Relaxed structures from a DFT study of these cases:
- an O vacancy near the interface of amorphous Al2O3 on amorphous In3GaZn2O8
- an O vacancy with added N near the interface of amorphous Al2O3 on amorphous In3GaZn2O8

They can include metastable forms and reference structures, such as a clean host or a free molecule. Learned potentials proposed many of the starting structures, and made any amorphous part.

A periodic cell (Al52Ga10In30O158Zn20), relaxed in r2SCAN:
270
Lattice="11 0 0 0 11 0 0 0 26.1985" pbc="T T T"
O 0.347 10.079 0.117
Ga 5.159 4.935 0.227
O 7.68 9.588 0.153
In 8.109 3.635 0.469
In 2.363 3.671 0.663
Zn 3.672 0.343 0.768
O 5.58 7.558 0.899
O 5.911 3.206 0.974
In 9.485 9.115 1.017
Zn 7.513 0.41 1.089
In 3.34 7.503 1.144
O 1.233 7.793 1.138
O 3.607 5.295 1.235
O 6.173 6.242 1.23
In 10.977 6.059 1.408
O 9.055 5.11 1.491
Zn 10.875 2.312 1.616
O 8.977 2.158 1.682
O 3.272 9.71 1.746
O 3.293 2.056 1.91
Zn 1.333 9.784 1.931
O 0.878 3.878 2.208
O 5.986 0.168 2.342
O 9.59 7.553 2.336
O 0.808 0.766 2.53
O 8.87 10.527 2.521
In 5.4 2.14 2.697
O 3.86 7.288 3.139
Zn 8.604 5.87 3.214
Zn 4.25 5.348 3.275
Ga 2.314 1.501 3.44
Ga 10.299 0.034 3.579
Zn 8.89 2.709 3.567
O 0.605 6.469 3.593
In 4.233 9.407 3.621
O 0.308 9.459 3.665
O 5.25 3.865 3.795
O 7.183 1.958 4.001
Ga 10.325 7.798 4.072
In 7.209 10.72 4.189
O 3.538 0.358 4.256
In 0.753 4.415 4.252
O 9.552 4.376 4.308
O 6.1 8.939 4.322
Zn 2.353 7.021 4.408
O 10.07 1.477 4.634
O 2.805 5.155 4.655
O 1.755 2.557 4.833
O 8.616 7.16 4.75
O 2.885 8.702 5.251
In 6.615 7.266 5.439
In 6.264 3.143 5.513
Zn 1.191 9.565 5.467
O 8.876 10.148 5.527
O 7.044 5.162 5.925
O 10.921 8.057 5.881
O 6.274 0.43 5.988
Zn 4.309 0.645 6.03
Zn 1.006 1.667 6.414
O 4.436 2.598 6.44
In 2.822 4.096 6.445
In 9.28 4.48 6.405
O 0.708 4.86 6.385
O 4.864 6.762 6.416
In 9.143 1.023 6.501
O 7.914 2.809 6.79
In 9.095 8.418 6.896
O 0.785 10.756 6.91
Zn 0.492 6.586 7.112
O 10.418 2.575 7.216
In 3.775 8.304 7.187
Zn 5.751 5.33 7.426
O 9.514 6.235 7.614
O 7.09 8.445 7.559
O 4.216 10.355 7.614
O 2.065 2.582 7.797
O 1.753 7.857 7.93
In 6.432 10.664 7.917
O 4.036 4.643 8.208
Ga 0.881 9.555 8.303
O 8.376 0.466 8.378
In 3.995 2.447 8.64
O 10.134 9.044 8.785
O 5.887 1.585 8.929
In 7.676 2.704 8.9
O 6.776 4.751 9.008
In 0.33 2.954 9.096
Zn 8.629 5.516 9.235
O 4.338 8.024 9.263
In 6.529 7.962 9.648
O 9.386 3.759 9.758
Zn 2.241 7.531 9.884
O 1.832 9.633 9.883
In 4.023 10.108 9.89
O 6.229 10.009 9.995
O 3.29 1.059 10.075
O 10.847 1.126 10.057
In 4.738 5.158 10.153
In 9.125 0.01 10.273
O 8.468 7.133 10.345
O 1.762 3.694 10.408
Ga 10.123 7.98 10.36
Zn 1.484 0.399 10.661
O 4.608 3.199 10.735
O 0.505 6.857 10.656
O 7.884 1.651 10.928
Zn 5.881 1.661 10.96
O 3.161 6.312 11.11
O 5.987 6.486 11.156
Ga 2.957 2.692 11.533
O 9.849 9.449 11.535
In 9.13 2.994 11.907
In 1.394 5.263 11.864
O 3.768 9.548 12.015
Zn 7.797 6.429 12.136
O 2.025 1.26 12.305
In 4.498 7.494 12.295
O 10.778 3.997 12.49
O 5.285 1.189 12.723
O 7.923 4.574 12.676
O 2.878 4.025 12.828
O 6.248 8.554 12.752
Zn 5.522 10.318 12.87
O 9.972 1.356 13.253
Ga 9.924 8.905 13.309
O 8.708 7.508 13.521
Ga 0.785 1.411 13.598
In 2.446 9.461 13.624
O 0.629 8.346 13.74
O 3.386 7.536 13.999
O 0.934 5.617 14.08
Ga 5.887 2.006 14.226
Al 10.95 4.199 14.214
O 5.642 3.854 14.282
Al 7.453 4.199 14.322
Zn 3.805 4.445 14.351
O 7.7 2.406 14.464
In 7.164 8.512 14.603
O 1.286 10.925 14.568
O 0.921 2.836 14.74
O 6.388 10.477 14.705
O 9.396 9.885 14.822
Al 0.763 7.072 14.964
In 9.143 1.047 15.198
O 9.489 4.435 15.21
O 7.28 5.659 15.408
O 3.078 9.395 15.713
Al 3.639 7.639 15.831
O 4.035 5.76 15.872
O 10.222 7.243 15.88
O 5.617 7.675 15.937
O 5.26 1.562 15.961
Al 8.964 5.985 16.006
O 1.928 6.901 16.246
Al 1.818 10.518 16.245
Al 6.167 0.066 16.326
O 3.006 3.513 16.266
Al 9.772 8.947 16.319
Al 5.74 5.851 16.398
Al 1.233 2.62 16.5
O 8.089 8.419 16.634
O 10.395 2.033 16.688
Al 2.375 5.188 16.667
O 7.862 0.373 16.802
O 2.075 1.126 16.867
O 0.288 9.725 16.926
Al 4.532 2.869 16.951
O 0.66 4.313 17.013
O 5.706 4.189 17.243
Al 9.78 3.612 17.284
O 5.502 9.842 17.404
Al 6.527 8.266 17.48
O 8.899 5.206 17.608
O 8.038 2.91 17.754
O 3.861 7.745 17.855
O 6.601 6.416 17.963
Al 7.255 4.469 18.096
O 2.592 10.258 18.227
Al 7.941 1.266 18.32
Al 4.077 9.398 18.327
O 2.555 5.293 18.426
O 4.189 2.036 18.45
Al 2.536 1.132 18.697
Al 0.828 9.63 18.656
O 1.434 2.577 18.777
Al 2.678 6.963 18.906
Al 1.1 4.374 19.046
O 6.476 0.661 19.131
O 10.204 3.505 19.122
O 1.305 8.01 19.129
O 6.827 8.573 19.23
O 10.136 9.113 19.253
O 9.328 0.921 19.366
O 0.056 5.77 19.435
O 0.785 0.212 19.548
Al 10.888 1.876 19.518
Al 7.205 6.843 19.671
Al 5.067 1.594 19.948
O 7.473 4.751 19.85
Al 9.43 5.05 19.87
Al 10.652 7.456 19.886
O 8.915 6.823 20.011
O 4.525 9.387 20.127
Al 6.381 10.043 20.232
Al 9.485 10.385 20.247
O 3.308 0.93 20.412
O 3.37 6.831 20.523
O 5.886 6.429 20.81
O 1.859 4.311 20.89
O 5.868 2.879 20.966
O 7.963 10.249 21.038
Al 6.136 4.679 21.249
Al 4.797 7.803 21.248
O 5.551 0.398 21.33
O 0.461 1.907 21.258
Al 0.995 0.185 21.441
Al 3.804 10.54 21.442
O 2.124 9.784 21.546
O 9.824 4.639 21.565
Al 2.916 5.538 21.624
O 0.133 7.446 21.602
O 10.434 10.416 21.714
O 6.151 8.791 21.956
Al 1.378 3.102 22.085
Al 6.493 1.681 22.294
O 4.373 4.712 22.265
Al 1.697 8.132 22.388
Al 0.065 5.756 22.464
Al 7.529 9.607 22.618
O 8.133 2.35 22.693
O 7.179 4.975 22.718
O 3.667 8.078 22.657
O 1.827 6.28 22.8
Al 8.797 4.165 22.938
O 2.776 2.465 23.048
O 0.583 4.036 23.309
O 3.977 10.862 23.255
O 1.072 0.426 23.401
O 8.949 8.925 23.44
Al 10.434 10.013 23.405
O 6.966 0.089 23.499
Al 4.15 3.475 23.512
O 5.526 2.379 23.632
O 9.718 5.885 23.682
O 0.722 8.81 23.829
Al 2.703 0.869 23.875
Al 6.581 5.761 24.189
Al 8.6 1.615 24.27
Al 4.133 7.819 24.31
Al 5.401 10.738 24.33
Al 9.207 7.395 24.354
O 9.856 0.381 24.498
O 9.296 3.407 24.609
O 4.97 6.297 24.637
O 5.384 9.036 24.82
Al 0.012 3.839 24.935
O 7.515 7.125 24.852
Al 0.557 0.623 25.303
O 4.056 3.587 25.317
O 6.649 4.373 25.25
O 2.767 8.043 25.358
Al 5.765 2.432 25.476
O 2.358 0.685 25.555
O 7.495 1.746 25.645
Al 0.972 8.402 25.591
O 5.087 0.771 25.704
O 10.236 7.713 25.731
O 0.431 2.34 25.858
Al 6.623 8.316 25.863
O 0.834 4.988 25.962
